Relaxed point defects in ZnF2 (P42/mnm)

Each is one defect in a periodic cell, named by the atoms that it adds and removes. Nearby atoms may have rearranged, and its site needn't be the most stable one. Unless it was free, the lattice is the bulk crystal's, which may come from another functional.

One F vacancy (F51Zn26, charge +1), relaxed in r2SCAN:
77
Lattice="9.4081 0 -3.1261 0 4.7041 -9.3784 4.7041 9.4081 0" pbc="T T T"
F 8.557 5.665 -11.005
Zn 7.048 7.053 -10.953
F 10.323 8.385 -10.963
F 8.485 10.306 -10.926
Zn 11.694 11.688 -10.912
F 10.321 13.179 -10.943
Zn 4.723 4.707 -9.374
Zn 9.433 4.714 -9.391
F 6.133 6.121 -9.399
F 10.871 6.154 -9.383
F 3.178 7.882 -9.38
F 7.97 7.968 -9.39
Zn 4.697 9.405 -9.373
Zn 9.399 9.375 -9.366
F 6.096 10.874 -9.387
F 8.02 12.684 -9.391
F 12.698 12.681 -9.423
F 10.829 10.79 -9.345
F 0.987 3.887 -7.892
F 5.641 3.793 -7.811
F 3.713 5.644 -7.844
F 8.481 5.616 -7.839
Zn 7.059 7.05 -7.822
Zn 11.767 7.056 -7.751
F 5.586 8.452 -7.83
F 10.329 8.452 -7.806
F 3.723 10.258 -7.821
F 8.471 10.325 -7.816
F 13.224 10.368 -7.793
Zn 7.083 11.79 -7.846
Zn 11.772 11.765 -7.822
Zn 2.473 7.179 -7.665
F 3.288 3.303 -6.284
F 7.983 3.261 -6.251
Zn 4.709 4.718 -6.253
Zn 9.387 4.672 -6.262
F 6.113 6.152 -6.262
F 7.975 7.984 -6.266
Zn 9.406 9.406 -6.251
F 10.855 10.81 -6.25
F 6.121 10.881 -6.313
F 10.828 6.074 -6.25
Zn 4.751 9.452 -6.238
F 3.324 8.043 -6.13
Zn 7.041 2.342 -4.696
Zn 2.353 2.353 -4.749
F 10.329 3.685 -4.668
F 0.927 3.774 -4.708
F 5.658 3.8 -4.7
F 8.477 5.613 -4.707
F 3.801 5.672 -4.699
Zn 11.703 6.991 -4.69
Zn 7.066 7.066 -4.7
F 5.673 8.527 -4.671
F 10.323 8.455 -4.694
F 8.476 10.335 -4.691
F 8.563 0.968 -4.622
F 3.327 3.331 -3.248
F 6.131 1.397 -3.127
F 1.462 1.459 -3.125
F 7.944 3.287 -3.129
Zn 4.747 4.748 -3.147
Zn 9.372 4.68 -3.135
F 10.798 6.067 -3.117
F 6.133 6.172 -3.106
F 12.619 7.868 -3.11
F 3.305 7.979 -3.054
F 7.994 7.973 -3.122
Zn 13.958 9.254 -3.13
Zn 4.725 9.425 -3.117
Zn 9.399 9.394 -3.132
Zn 2.477 2.471 -1.713
F 5.579 3.75 -1.555
F 3.729 5.558 -1.553
Zn 7.082 7.069 -1.556
F 3.719 0.932 -1.545
F 5.695 8.589 -1.495

One F vacancy (F51Zn26, charge -1), loosely relaxed in r2SCAN:
77
Lattice="9.4081 0 -3.1261 0 4.7041 -9.3784 4.7041 9.4081 0" pbc="T T T"
F 8.523 5.666 -10.988
F 10.322 8.486 -10.951
Zn 11.821 11.807 -10.995
Zn 7.072 7.04 -10.948
F 8.465 10.342 -10.95
F 10.324 13.18 -10.944
Zn 4.696 4.684 -9.383
Zn 9.394 4.698 -9.43
Zn 0.564 5.256 -9.382
F 6.149 6.1 -9.383
F 10.825 6.119 -9.405
F 3.303 7.998 -9.377
F 7.997 7.983 -9.377
Zn 4.688 9.394 -9.366
Zn 9.425 9.424 -9.398
F 6.139 10.797 -9.36
F 10.849 10.853 -9.414
F 7.979 12.656 -9.36
F 12.681 12.705 -9.371
Zn 2.129 6.834 -8.083
F 0.952 3.812 -7.852
F 5.627 3.762 -7.81
F 3.785 5.612 -7.818
F 8.491 5.633 -7.829
Zn 7.061 7.05 -7.822
F 5.663 8.485 -7.802
F 10.33 8.491 -7.826
F 8.481 10.336 -7.815
F 13.175 10.322 -7.802
F 3.809 10.354 -7.794
Zn 7.009 11.743 -7.785
Zn 11.762 11.75 -7.829
F 7.981 3.287 -6.266
Zn 4.685 4.696 -6.251
Zn 9.444 4.707 -6.274
F 6.125 6.113 -6.261
F 10.855 6.157 -6.266
F 3.262 7.95 -6.308
Zn 9.398 9.395 -6.255
F 10.84 10.819 -6.255
F 3.271 3.257 -6.233
F 7.975 7.969 -6.246
Zn 4.668 9.356 -6.242
F 6.113 10.816 -6.209
Zn 2.37 7.071 -4.754
F 8.522 0.962 -4.652
Zn 7.071 2.338 -4.692
F 0.924 3.781 -4.718
F 5.626 3.759 -4.693
F 10.325 3.784 -4.707
F 3.771 5.605 -4.678
F 8.476 5.628 -4.716
Zn 7.039 7.031 -4.685
Zn 11.811 7.096 -4.676
F 5.619 8.458 -4.668
F 10.316 8.478 -4.697
F 8.468 10.321 -4.696
Zn 2.354 2.361 -4.624
F 3.273 7.995 -3.158
F 1.406 1.406 -3.106
F 6.108 1.44 -3.132
F 3.252 3.237 -3.065
F 7.974 3.303 -3.135
Zn 4.663 4.634 -3.099
Zn 9.416 4.718 -3.141
F 6.104 6.101 -3.127
F 10.826 6.13 -3.139
F 7.97 7.962 -3.124
F 12.676 7.991 -3.145
Zn 4.688 9.394 -3.083
Zn 9.398 9.405 -3.13
F 3.773 0.904 -1.565
F 3.802 5.642 -1.563
Zn 7.011 7.044 -1.551
F 5.666 3.772 -1.546
F 5.656 8.515 -1.524
Zn 2.13 2.136 -1.309

One Zn vacancy (F52Zn25, charge -2), loosely relaxed in r2SCAN:
77
Lattice="9.4081 0 -3.1261 0 4.7041 -9.3784 4.7041 9.4081 0" pbc="T T T"
Zn 7.066 7.048 -10.951
F 8.472 10.356 -10.956
Zn 11.823 11.81 -10.971
F 10.313 8.506 -10.934
F 10.336 13.2 -10.92
F 8.396 5.712 -10.801
Zn 9.414 4.704 -9.518
Zn 4.672 4.723 -9.375
F 1.471 6.187 -9.382
F 3.302 8.011 -9.38
Zn 4.713 9.408 -9.356
Zn 9.401 9.444 -9.394
F 6.179 10.753 -9.373
F 10.842 10.847 -9.409
F 8.052 12.636 -9.373
F 6.054 6.177 -9.348
F 10.844 6.154 -9.345
F 7.939 8.065 -9.349
F 12.689 12.669 -9.345
Zn 2.284 7.019 -7.854
F 5.643 3.793 -7.832
F 3.775 5.622 -7.784
F 8.498 5.656 -7.849
Zn 7.063 7.05 -7.829
F 5.631 8.468 -7.774
F 10.328 8.503 -7.823
F 3.794 10.315 -7.777
F 8.477 10.348 -7.813
F 13.175 10.312 -7.792
Zn 11.769 11.749 -7.82
Zn 7.038 11.768 -7.819
F 1.016 3.706 -7.68
F 7.94 3.351 -6.288
Zn 4.715 4.687 -6.258
Zn 9.413 4.721 -6.302
F 6.134 6.122 -6.253
F 3.265 7.965 -6.281
F 7.977 7.989 -6.255
Zn 9.396 9.424 -6.25
F 10.762 10.886 -6.293
F 3.349 3.225 -6.215
F 10.847 6.147 -6.227
Zn 4.698 9.391 -6.205
F 6.172 10.76 -6.22
F 13.094 10.405 -4.826
Zn 7.073 2.344 -4.689
Zn 2.342 2.362 -4.688
F 0.938 3.799 -4.714
F 5.634 3.763 -4.695
F 10.318 3.797 -4.73
F 3.783 5.608 -4.685
F 8.481 5.644 -4.734
Zn 2.351 7.056 -4.691
Zn 7.049 7.061 -4.678
Zn 11.827 7.093 -4.654
F 5.614 8.455 -4.659
F 10.335 8.488 -4.723
F 8.469 10.317 -4.675
F 1.423 1.442 -3.162
Zn 9.399 4.704 -3.151
F 6.172 6.045 -3.158
F 8.056 7.935 -3.158
F 3.268 7.958 -3.163
F 6.059 1.476 -3.135
F 3.269 3.264 -3.098
F 7.932 3.358 -3.134
Zn 4.71 4.667 -3.116
F 10.81 6.1 -3.127
F 12.641 7.924 -3.126
Zn 9.441 9.387 -3.131
Zn 4.697 9.409 -2.988
F 5.711 8.397 -1.706
F 3.776 0.91 -1.587
F 5.638 3.756 -1.552
F 3.798 5.604 -1.574
Zn 7.045 7.063 -1.556
Zn 2.289 2.301 -1.536

One Zn vacancy (F52Zn25, charge -1, atomic moments summing to 1 μB), relaxed in r2SCAN:
77
Lattice="9.4081 0 -3.1261 0 4.7041 -9.3784 4.7041 9.4081 0" pbc="T T T"
F 8.455 10.362 -10.951
Zn 11.81 11.795 -10.97
Zn 7.072 7.044 -10.945
F 10.307 8.506 -10.933
F 10.329 13.193 -10.913
F 8.406 5.701 -10.783
Zn 9.411 4.698 -9.5
Zn 4.67 4.725 -9.375
F 10.837 6.148 -9.35
F 1.477 6.197 -9.387
F 6.074 6.172 -9.368
F 3.309 8.013 -9.377
F 7.942 8.053 -9.357
Zn 4.714 9.409 -9.359
Zn 9.406 9.436 -9.39
F 6.161 10.79 -9.388
F 10.843 10.845 -9.411
F 8.007 12.657 -9.37
F 12.693 12.663 -9.349
F 8.498 5.638 -7.865
F 5.638 3.789 -7.833
F 3.779 5.625 -7.791
Zn 2.292 7.026 -7.848
Zn 7.062 7.05 -7.825
F 5.638 8.477 -7.78
F 10.324 8.505 -7.82
F 3.796 10.318 -7.783
F 13.188 10.311 -7.772
F 8.467 10.36 -7.821
Zn 7.037 11.772 -7.814
Zn 11.764 11.75 -7.822
F 1.004 3.711 -7.667
F 7.947 3.337 -6.274
Zn 4.716 4.689 -6.258
Zn 9.413 4.718 -6.294
F 6.136 6.123 -6.253
F 3.269 7.97 -6.278
F 7.975 7.987 -6.254
Zn 9.395 9.422 -6.25
F 10.775 10.88 -6.286
F 3.336 3.231 -6.221
F 10.842 6.141 -6.23
Zn 4.698 9.394 -6.214
F 6.165 10.775 -6.234
F 13.108 10.4 -4.84
Zn 7.074 2.339 -4.694
Zn 2.347 2.361 -4.686
F 0.924 3.8 -4.735
F 5.644 3.75 -4.687
F 10.315 3.794 -4.725
F 3.787 5.606 -4.688
F 8.473 5.634 -4.727
Zn 2.352 7.056 -4.691
Zn 7.05 7.061 -4.681
Zn 11.818 7.085 -4.66
F 10.332 8.486 -4.716
F 8.474 10.321 -4.673
F 5.614 8.473 -4.643
F 1.419 1.449 -3.158
F 6.169 6.058 -3.15
F 3.274 7.964 -3.157
F 6.105 1.455 -3.137
F 3.267 3.266 -3.096
F 7.951 3.321 -3.12
Zn 4.704 4.675 -3.119
Zn 9.397 4.702 -3.147
F 10.803 6.098 -3.13
F 8.037 7.939 -3.139
F 12.634 7.914 -3.12
Zn 9.442 9.385 -3.13
Zn 4.701 9.414 -3.008
F 5.704 8.41 -1.725
F 3.782 0.918 -1.593
F 5.655 3.749 -1.557
F 3.805 5.605 -1.574
Zn 7.039 7.067 -1.562
Zn 2.301 2.316 -1.536

One interstitial F atom (F53Zn26, charge +1), loosely relaxed in r2SCAN:
79
Lattice="9.4081 0 -3.1261 0 4.7041 -9.3784 4.7041 9.4081 0" pbc="T T T"
Zn 14.055 14.052 -12.493
F 8.34 5.521 -10.908
Zn 7.046 7.047 -10.933
F 10.387 8.53 -10.904
F 8.486 10.34 -10.942
Zn 11.743 11.736 -10.894
F 10.317 13.183 -10.923
Zn 4.715 4.732 -9.373
Zn 9.391 4.709 -9.386
F 6.123 6.159 -9.351
F 7.998 7.983 -9.383
Zn 4.725 9.432 -9.356
Zn 9.401 9.418 -9.358
F 6.188 10.786 -9.39
F 10.818 10.833 -9.35
F 7.942 12.769 -9.388
F 10.833 6.14 -9.284
F 3.285 7.987 -9.306
F 12.684 12.663 -9.33
F 1.291 6.02 -8.709
Zn 7.064 11.781 -7.851
F 5.637 3.787 -7.808
F 8.472 5.629 -7.805
F 3.821 5.687 -7.787
Zn 7.069 7.084 -7.81
F 5.633 8.491 -7.786
F 10.329 8.485 -7.793
F 3.777 10.313 -7.782
F 13.169 10.305 -7.775
F 8.484 10.364 -7.81
Zn 11.764 11.752 -7.793
F 5.534 13.058 -7.785
Zn 11.749 7.043 -7.746
Zn 2.427 7.138 -7.67
F 3.288 3.322 -6.269
Zn 4.748 4.732 -6.251
Zn 9.396 4.703 -6.254
F 6.17 10.82 -6.286
F 10.797 10.873 -6.259
F 8.034 3.238 -6.22
F 6.161 6.146 -6.249
F 10.812 6.132 -6.231
F 3.298 8.002 -6.156
F 7.993 8.01 -6.24
Zn 4.732 9.433 -6.207
Zn 9.422 9.426 -6.244
Zn 2.376 2.394 -4.794
Zn 7.061 2.335 -4.681
F 0.945 3.792 -4.707
F 5.679 3.802 -4.699
F 10.427 3.871 -4.703
F 3.805 5.648 -4.695
F 8.481 5.626 -4.677
Zn 11.75 7.047 -4.658
Zn 7.087 7.081 -4.687
F 5.627 8.462 -4.655
F 10.318 8.481 -4.679
F 12.975 10.148 -4.686
F 8.493 10.377 -4.698
F 6.134 10.844 -3.418
F 3.328 3.334 -3.249
F 6.101 1.465 -3.13
F 8.045 3.231 -3.111
Zn 9.422 4.692 -3.121
Zn 4.762 4.755 -3.137
F 6.195 6.109 -3.144
F 10.811 6.13 -3.1
F 3.272 7.949 -3.115
F 12.649 7.924 -3.078
F 7.966 8.046 -3.104
Zn 4.713 9.392 -3.078
Zn 9.423 9.429 -3.119
F 3.879 1.04 -1.568
Zn 2.575 2.582 -1.624
F 5.61 3.764 -1.563
F 3.749 5.579 -1.559
Zn 7.071 7.068 -1.567
F 5.459 8.251 -1.554
F 1.241 1.225 -1.324

One interstitial F atom (F53Zn26, charge -1), relaxed in r2SCAN:
79
Lattice="9.4081 0 -3.1261 0 4.7041 -9.3784 4.7041 9.4081 0" pbc="T T T"
F 8.436 10.165 -11.021
F 8.539 5.629 -10.948
Zn 7.086 7.032 -10.944
F 10.394 8.456 -10.887
Zn 11.776 11.83 -10.945
F 10.351 13.257 -10.937
F 8.323 12.282 -9.522
Zn 9.376 4.68 -9.363
F 6.126 6.082 -9.43
F 10.865 6.06 -9.388
F 3.287 7.952 -9.398
F 7.967 7.96 -9.359
Zn 4.694 9.413 -9.358
Zn 9.382 9.424 -9.383
F 10.835 10.818 -9.401
F 6.12 10.858 -9.385
Zn 0.197 4.699 -9.323
Zn 4.491 4.724 -9.308
F 12.572 12.742 -9.308
F 2.418 4.733 -8.61
Zn 2.361 6.88 -7.885
Zn 7.078 11.942 -7.892
F 5.538 3.77 -7.795
F 8.479 5.659 -7.828
Zn 6.962 7.011 -7.832
Zn 11.76 7.081 -7.846
F 5.627 8.497 -7.805
F 10.321 8.495 -7.819
F 3.755 10.349 -7.819
F 8.442 10.34 -7.799
F 13.176 10.357 -7.803
Zn 11.688 11.756 -7.814
F 4.193 6.01 -7.659
F 5.28 12.867 -7.708
F 3.255 3.34 -6.253
F 7.966 3.289 -6.254
Zn 9.363 4.765 -6.257
F 10.819 6.184 -6.28
F 7.967 7.975 -6.279
Zn 9.364 9.415 -6.27
F 6.169 10.805 -6.271
Zn 4.734 4.733 -6.205
F 6.287 6.035 -6.18
F 3.235 8.022 -6.245
Zn 4.677 9.431 -6.248
F 10.82 10.828 -6.242
F 10.423 3.912 -4.782
Zn 2.327 2.34 -4.727
Zn 7.1 2.318 -4.69
F 0.905 3.779 -4.669
F 5.64 3.75 -4.669
F 3.791 5.645 -4.661
Zn 7.105 7.073 -4.677
Zn 11.755 7.068 -4.688
F 5.634 8.477 -4.694
F 10.315 8.49 -4.707
F 8.476 10.334 -4.679
F 13.175 10.259 -4.693
F 8.522 5.634 -4.635
F 3.297 3.267 -3.171
F 12.689 8.024 -3.168
F 1.412 1.433 -3.149
F 6.123 1.446 -3.129
F 8.006 3.248 -3.148
Zn 9.516 4.603 -3.122
Zn 4.717 4.693 -3.111
F 6.116 6.138 -3.142
F 10.841 6.15 -3.108
F 3.3 7.971 -3.132
F 8.005 7.981 -3.122
Zn 4.716 9.401 -3.12
Zn 9.427 9.419 -3.112
F 3.724 0.934 -1.574
Zn 2.336 2.392 -1.607
F 3.764 5.615 -1.559
Zn 7.092 6.976 -1.589
F 5.712 8.485 -1.56
F 5.648 3.78 -1.549
F 1.094 1.813 -0.146

One interstitial Zn atom (F52Zn27, charge +2), loosely relaxed in r2SCAN:
79
Lattice="9.4081 0 -3.1261 0 4.7041 -9.3784 4.7041 9.4081 0" pbc="T T T"
Zn 7.067 7.166 -10.951
F 10.431 13.21 -11.03
F 8.403 5.618 -10.864
F 10.399 8.574 -10.948
F 8.444 10.248 -10.945
Zn 11.766 11.657 -10.933
Zn 5.143 4.614 -9.383
Zn 2.362 4.711 -9.377
Zn 9.452 4.705 -9.373
F 10.851 6.153 -9.442
F 1.244 6.288 -9.38
F 6.104 6.274 -9.384
F 3.326 7.915 -9.379
F 8.053 7.976 -9.387
Zn 4.722 9.417 -9.373
Zn 9.45 9.408 -9.368
F 6.116 10.915 -9.369
F 8.185 12.54 -9.376
F 12.731 12.677 -9.424
F 10.786 10.916 -9.347
F 1.068 3.91 -7.993
F 3.653 5.507 -7.995
F 8.449 5.615 -7.847
Zn 7.114 7.122 -7.807
Zn 2.389 7.216 -7.751
F 10.423 8.508 -7.825
F 5.72 8.576 -7.822
F 3.74 10.232 -7.802
F 8.481 10.246 -7.793
F 13.186 10.29 -7.82
Zn 7.073 11.595 -7.75
Zn 11.84 11.737 -7.805
F 5.728 3.817 -7.736
F 3.278 3.271 -6.311
Zn 9.371 4.732 -6.278
F 6.043 6.209 -6.307
F 10.783 6.166 -6.276
F 10.808 10.872 -6.263
F 8.027 3.254 -6.249
Zn 4.686 4.726 -6.247
F 3.398 7.906 -6.211
F 8.048 7.958 -6.231
Zn 4.742 9.387 -6.233
Zn 9.471 9.383 -6.237
F 6.057 10.899 -6.219
F 13.102 10.312 -4.764
Zn 2.362 2.357 -4.687
Zn 6.991 2.394 -4.709
F 0.965 3.805 -4.701
F 5.642 3.843 -4.688
F 10.365 3.873 -4.72
F 3.707 5.576 -4.713
F 8.414 5.61 -4.69
Zn 11.72 6.999 -4.703
Zn 2.369 7.051 -4.666
Zn 7.055 7.066 -4.717
F 5.713 8.546 -4.66
F 10.391 8.51 -4.664
F 8.463 10.316 -4.689
F 3.37 3.216 -3.152
F 8.044 3.208 -3.163
Zn 9.392 4.705 -3.151
F 6.031 6.21 -3.166
Zn 8.987 0.089 -3.126
F 1.444 1.445 -3.063
F 6.095 1.455 -3.089
Zn 4.672 4.737 -3.137
F 10.78 6.147 -3.121
F 12.727 7.842 -3.122
F 3.378 7.92 -3.077
F 7.983 7.965 -3.064
Zn 4.728 9.412 -3.135
Zn 9.38 9.415 -3.145
Zn 2.361 2.518 -1.613
F 5.69 3.893 -1.575
Zn 7.042 6.9 -1.624
F 3.712 5.551 -1.544
F 3.659 0.8 -1.391
F 5.775 8.62 -1.388

One interstitial Zn atom (F52Zn27, charge +1, atomic moments summing to 0.6 μB), loosely relaxed in r2SCAN:
79
Lattice="9.4081 0 -3.1261 0 4.7041 -9.3784 4.7041 9.4081 0" pbc="T T T"
Zn 7.065 7.164 -10.951
F 8.428 10.236 -10.955
F 10.462 13.217 -11.035
F 8.37 5.609 -10.852
F 10.405 8.592 -10.936
Zn 11.77 11.664 -10.937
Zn 5.13 4.611 -9.384
Zn 2.366 4.711 -9.376
Zn 9.449 4.698 -9.378
F 10.831 6.167 -9.427
F 1.217 6.309 -9.38
F 6.093 6.283 -9.381
F 3.338 7.925 -9.376
F 8.058 7.972 -9.38
Zn 4.723 9.415 -9.372
Zn 9.436 9.424 -9.364
F 6.098 10.906 -9.372
F 8.214 12.517 -9.375
F 12.748 12.654 -9.411
F 10.781 10.918 -9.346
F 1.064 3.903 -7.964
F 3.665 5.52 -7.961
F 8.439 5.603 -7.844
Zn 7.107 7.111 -7.807
Zn 2.386 7.213 -7.753
F 10.425 8.519 -7.823
F 5.727 8.576 -7.814
F 3.73 10.228 -7.8
F 8.457 10.234 -7.783
F 13.174 10.276 -7.814
Zn 7.064 11.613 -7.756
Zn 11.841 11.736 -7.804
F 5.763 3.83 -7.727
F 3.298 3.257 -6.293
Zn 9.376 4.729 -6.278
F 6.048 6.212 -6.294
F 10.774 6.177 -6.275
F 10.791 10.881 -6.27
F 8.042 3.241 -6.242
Zn 4.688 4.726 -6.25
F 3.398 7.91 -6.205
F 8.061 7.942 -6.235
Zn 4.736 9.392 -6.235
Zn 9.467 9.38 -6.238
F 6.048 10.901 -6.217
F 13.071 10.295 -4.776
Zn 2.363 2.355 -4.686
Zn 6.991 2.387 -4.71
F 0.975 3.814 -4.694
F 5.654 3.848 -4.69
F 10.38 3.885 -4.725
F 3.703 5.575 -4.711
F 8.411 5.601 -4.695
Zn 11.729 7.007 -4.704
Zn 2.363 7.051 -4.671
Zn 7.061 7.068 -4.713
F 5.718 8.548 -4.668
F 10.4 8.516 -4.668
F 8.457 10.305 -4.695
F 3.376 3.218 -3.154
F 8.05 3.207 -3.166
Zn 9.397 4.701 -3.151
F 6.028 6.209 -3.173
Zn 9.002 0.104 -3.122
F 1.428 1.456 -3.079
F 6.083 1.471 -3.1
Zn 4.675 4.736 -3.139
F 10.775 6.152 -3.129
F 12.742 7.841 -3.128
F 3.379 7.909 -3.091
F 8.001 7.951 -3.083
Zn 4.731 9.404 -3.13
Zn 9.384 9.418 -3.136
Zn 2.366 2.508 -1.608
F 5.697 3.897 -1.579
F 3.704 5.547 -1.552
Zn 7.041 6.911 -1.622
F 3.666 0.811 -1.418
F 5.768 8.61 -1.418

F in place of one Zn atom (F53Zn25, charge +1, atomic moments summing to 2 μB), relaxed in r2SCAN:
78
Lattice="9.4081 0 -3.1261 0 4.7041 -9.3784 4.7041 9.4081 0" pbc="T T T"
F 10.324 8.468 -10.965
Zn 7.042 7.087 -10.916
F 8.521 10.371 -10.94
Zn 11.826 11.815 -10.931
F 10.395 13.228 -10.947
F 8.344 5.757 -10.564
Zn 4.688 4.696 -9.38
Zn 9.4 4.7 -9.386
F 1.251 5.965 -9.378
F 6.017 6.208 -9.352
F 3.195 7.9 -9.372
Zn 4.685 9.374 -9.374
Zn 9.44 9.409 -9.375
F 6.152 10.806 -9.399
F 10.851 10.839 -9.401
F 7.982 12.656 -9.366
F 4.701 14.104 -9.376
F 10.82 6.137 -9.347
F 7.907 8.105 -9.34
F 12.699 12.667 -9.333
F 5.638 3.8 -7.839
F 3.712 5.592 -7.805
F 8.495 5.654 -7.814
Zn 2.28 6.994 -7.808
Zn 7.056 7.06 -7.82
F 5.59 8.458 -7.808
F 10.332 8.495 -7.808
F 13.199 10.318 -7.826
F 3.796 10.357 -7.838
F 8.477 10.361 -7.814
Zn 7.067 11.727 -7.81
Zn 11.755 11.745 -7.8
F 1.061 3.642 -7.45
F 7.922 3.379 -6.258
Zn 4.716 4.696 -6.261
Zn 9.423 4.716 -6.25
F 6.128 6.122 -6.252
F 3.258 7.982 -6.271
F 7.988 7.989 -6.251
Zn 4.694 9.394 -6.254
F 10.743 10.896 -6.285
F 3.374 3.214 -6.218
F 10.861 6.129 -6.242
Zn 9.4 9.415 -6.245
F 6.195 10.733 -6.245
F 13.058 10.47 -5.052
Zn 2.362 2.367 -4.701
Zn 7.049 2.383 -4.692
F 0.918 3.793 -4.678
F 5.638 3.75 -4.692
F 10.322 3.76 -4.665
F 3.788 5.615 -4.695
F 8.529 5.656 -4.695
Zn 2.359 7.057 -4.693
Zn 7.06 7.051 -4.683
Zn 11.829 7.113 -4.704
F 5.621 8.458 -4.69
F 10.405 8.519 -4.699
F 8.479 10.311 -4.667
F 1.418 1.445 -3.17
F 6.209 6.006 -3.162
F 8.099 7.902 -3.151
F 3.297 7.975 -3.158
F 6.134 1.453 -3.136
F 3.264 3.27 -3.098
F 7.964 3.307 -3.104
Zn 4.677 4.698 -3.128
Zn 9.43 4.737 -3.129
F 10.925 6.217 -3.132
F 12.875 8.154 -3.123
Zn 4.717 9.413 -3.118
Zn 9.426 9.415 -3.125
F 5.775 8.355 -1.94
F 3.723 0.883 -1.558
Zn 2.285 2.291 -1.564
F 5.597 3.742 -1.563
Zn 7.076 7.024 -1.587
F 3.794 5.648 -1.54

F in place of one Zn atom (F53Zn25, charge -1), relaxed in r2SCAN:
78
Lattice="9.4081 0 -3.1261 0 4.7041 -9.3784 4.7041 9.4081 0" pbc="T T T"
Zn 6.965 7.123 -10.953
F 8.444 10.336 -10.952
Zn 11.802 11.765 -10.97
F 10.301 8.477 -10.943
F 10.364 13.196 -10.942
F 8.371 5.608 -10.819
Zn 9.486 4.624 -9.411
Zn 4.691 4.687 -9.384
F 6.117 6.133 -9.39
F 1.596 6.156 -9.384
F 10.808 6.156 -9.371
F 7.976 7.978 -9.403
F 3.312 8.055 -9.377
Zn 9.386 9.438 -9.407
Zn 4.688 9.472 -9.356
F 6.163 10.787 -9.371
F 10.844 10.835 -9.399
F 8.048 12.634 -9.384
F 12.7 12.669 -9.349
F 8.51 5.607 -7.871
F 5.645 3.763 -7.82
F 3.826 5.638 -7.807
Zn 2.34 7.042 -7.85
Zn 7.071 7.036 -7.836
Zn 11.74 7.073 -7.828
F 5.662 8.471 -7.813
F 10.322 8.509 -7.844
F 3.784 10.303 -7.751
F 8.469 10.336 -7.822
F 13.215 10.301 -7.767
Zn 11.781 11.733 -7.83
Zn 7.036 11.78 -7.822
F 1.004 3.736 -7.688
F 7.959 3.302 -6.266
Zn 4.695 4.707 -6.268
Zn 9.422 4.704 -6.269
F 6.159 6.099 -6.276
F 8.01 7.95 -6.276
F 3.278 7.967 -6.275
Zn 9.397 9.407 -6.269
F 10.829 10.839 -6.26
F 3.335 3.234 -6.223
F 10.819 6.158 -6.248
Zn 4.722 9.382 -6.241
F 6.167 10.78 -6.219
F 8.499 1.033 -4.826
Zn 2.371 2.337 -4.679
Zn 6.997 2.416 -4.705
F 0.962 3.771 -4.661
F 5.593 3.806 -4.698
F 10.311 3.761 -4.709
F 3.75 5.637 -4.707
F 8.476 5.609 -4.73
Zn 7.076 7.03 -4.701
Zn 11.781 7.078 -4.674
F 5.646 8.426 -4.724
F 10.347 8.505 -4.714
F 8.487 10.308 -4.696
F 6.044 1.514 -3.152
F 6.156 6.074 -3.171
F 8.037 7.939 -3.162
F 3.248 8.005 -3.164
F 8.539 0.869 -3.124
F 1.443 1.406 -3.148
F 3.284 3.263 -3.109
F 7.885 3.365 -3.132
Zn 4.666 4.732 -3.131
Zn 9.392 4.692 -3.14
F 10.77 6.099 -3.132
F 12.674 7.807 -3.132
Zn 4.78 9.323 -3.102
Zn 9.43 9.381 -3.133
F 5.672 8.399 -1.699
F 3.832 0.925 -1.589
F 5.599 3.824 -1.558
F 3.752 5.614 -1.595
Zn 7.032 7.072 -1.56
Zn 2.349 2.326 -1.542

F in place of one Zn atom (F53Zn25, charge -3), loosely relaxed in r2SCAN:
78
Lattice="9.4081 0 -3.1261 0 4.7041 -9.3784 4.7041 9.4081 0" pbc="T T T"
F 8.978 5.998 -11.285
Zn 7.16 6.962 -11.041
F 10.356 8.475 -11.023
F 8.535 10.328 -11.014
Zn 11.806 11.718 -11.018
F 10.256 13.024 -11.041
F 7.118 5.325 -9.953
Zn 9.205 4.823 -9.575
Zn 4.864 4.777 -9.453
F 1.672 6.027 -9.549
F 3.206 8.035 -9.457
F 10.794 10.837 -9.479
F 12.839 12.503 -9.462
F 10.804 6.159 -9.37
F 7.971 7.959 -9.448
Zn 4.794 9.273 -9.376
Zn 9.414 9.381 -9.442
F 6.234 10.738 -9.427
F 8.101 12.668 -9.413
F 5.41 6.628 -9.004
F 13.042 10.247 -7.954
F 5.721 3.779 -7.911
Zn 2.319 6.956 -7.892
Zn 6.991 7.023 -7.896
F 10.365 8.494 -7.9
F 3.782 10.268 -7.897
F 8.49 10.325 -7.886
Zn 11.821 11.702 -7.887
Zn 7.041 11.808 -7.896
F 5.607 13.21 -7.895
F 3.594 5.391 -7.778
F 8.518 5.699 -7.833
F 5.81 8.69 -7.736
F 7.986 3.335 -6.351
Zn 9.477 4.682 -6.361
F 3.328 7.891 -6.409
F 8.075 7.923 -6.365
F 3.348 3.17 -6.281
Zn 4.723 4.636 -6.323
F 6.179 6.021 -6.315
F 10.898 6.069 -6.298
Zn 9.423 9.402 -6.324
F 6.109 10.915 -6.337
F 10.772 10.888 -6.329
Zn 4.718 9.42 -6.17
F 0.921 3.846 -4.857
F 5.742 8.394 -4.887
Zn 7.12 2.335 -4.784
F 5.672 3.738 -4.755
F 10.336 3.758 -4.756
F 3.837 5.589 -4.765
F 8.531 5.643 -4.785
Zn 7.083 7.058 -4.772
Zn 11.91 7.087 -4.781
F 10.377 8.464 -4.779
F 8.499 10.3 -4.759
F 8.456 0.995 -4.697
Zn 2.293 2.339 -4.746
Zn 2.443 7.079 -4.75
F 10.899 6.111 -3.256
F 6.153 1.402 -3.203
F 1.518 1.514 -3.2
F 3.351 3.34 -3.217
F 7.933 3.392 -3.205
Zn 4.779 4.722 -3.169
Zn 9.449 4.717 -3.22
F 6.254 6.034 -3.195
F 3.292 7.876 -3.216
F 8.063 7.926 -3.21
Zn 9.452 9.362 -3.215
F 12.67 8.041 -3.145
F 3.906 0.927 -1.67
Zn 2.419 2.342 -1.7
F 5.703 3.705 -1.629
F 3.889 5.593 -1.562
Zn 7.126 7.063 -1.618
F 5.684 8.288 -1.508
Zn 4.795 9.429 -0.268
